Relaxed structures: In0.25Al0.25Ga0.5As/In0.5Al0.5As0.75Sb0.25 on InP(001)

Each layer is strained to the substrate's lattice, and an alloy is one quasirandom cell.

A superlattice of the two layers (Al18As43Ga12In18Sb5), relaxed in r2SCAN:
96
Lattice="8.3226 0 0 0 8.3226 0 0 0 35.1965" pbc="T T T"
Ga 4.202 0 0.631
In 8.276 8.321 0.608
Ga 4.177 4.162 0.67
Ga 8.308 4.156 0.674
As 2.18 0.091 2.014
As 2.096 4.074 2
As 6.224 4.179 2.091
As 6.134 8.304 2.152
Ga 2.139 2.088 3.457
Al 6.199 2.094 3.467
In 2.138 6.237 3.478
Al 6.189 6.227 3.503
As 0.007 2.074 4.734
As 8.231 6.247 4.834
As 4.168 2.086 4.936
As 4.255 6.239 5.035
Al 4.178 0.019 6.374
In 8.311 0.026 6.363
Ga 4.174 4.141 6.362
In 8.312 4.135 6.353
As 2.177 0.001 7.83
As 2.186 4.159 7.812
As 6.137 4.15 7.837
As 6.146 0.008 7.857
Ga 2.136 2.091 9.191
Ga 6.195 2.09 9.192
Ga 2.137 6.231 9.197
Al 6.198 6.23 9.197
As 8.315 2.153 10.47
As 0.003 6.161 10.495
As 4.177 2.075 10.615
As 4.168 6.25 10.638
Ga 8.307 4.139 11.922
Ga 4.171 0.019 12.013
In 8.304 0.013 11.995
Ga 4.18 4.145 11.978
As 2.073 4.071 13.272
As 2.179 0.094 13.439
As 6.252 4.152 13.37
As 6.134 0.005 13.507
Ga 2.114 2.144 14.802
Al 6.217 2.118 14.819
In 2.106 6.183 14.816
Al 6.213 6.202 14.793
As 0.009 2.115 16.129
As 4.159 2.218 16.239
As 8.209 6.22 16.192
As 4.275 6.102 16.294
In 0.037 0.014 17.695
In 4.139 0.005 17.688
Al 4.19 4.16 17.787
In 8.274 4.158 17.792
As 2.178 4.254 19.196
As 2.086 8.219 19.294
As 6.122 4.144 19.352
Sb 6.247 0.023 19.459
In 2.097 2.105 20.715
Al 2.106 6.204 20.702
Al 6.209 6.112 20.848
Al 6.21 2.218 20.884
As 0.045 6.115 22.105
As 8.263 2.197 22.233
As 4.106 6.222 22.207
As 4.205 2.097 22.297
Al 0.088 4.191 23.645
Al 4.079 4.169 23.627
Al 4.092 8.314 23.604
In 0.03 8.283 23.651
As 2.097 4.138 25.039
As 2.195 0.03 25.135
Sb 6.231 4.233 25.158
Sb 6.104 8.256 25.286
In 2.199 6.203 26.637
In 2.127 2.13 26.743
Al 6.081 6.194 26.873
In 6.226 2.128 26.967
Sb 8.281 6.23 28.252
As 0.084 2.115 28.399
As 4.178 6.102 28.386
As 4.1 2.199 28.5
In 4.104 8.279 29.878
In 0.097 0.045 29.963
Al 4.151 4.185 29.958
In 8.322 4.141 30.05
As 6.106 4.168 31.506
As 2.208 4.269 31.464
Sb 6.237 0.007 31.633
As 2.12 8.207 31.583
In 2.136 2.113 32.968
Al 6.194 2.23 33.023
Al 6.213 6.104 33.044
Al 2.117 6.195 32.994
As 0.013 6.104 34.346
As 8.23 2.215 34.379
As 4.156 6.216 34.446
As 4.262 2.105 34.509
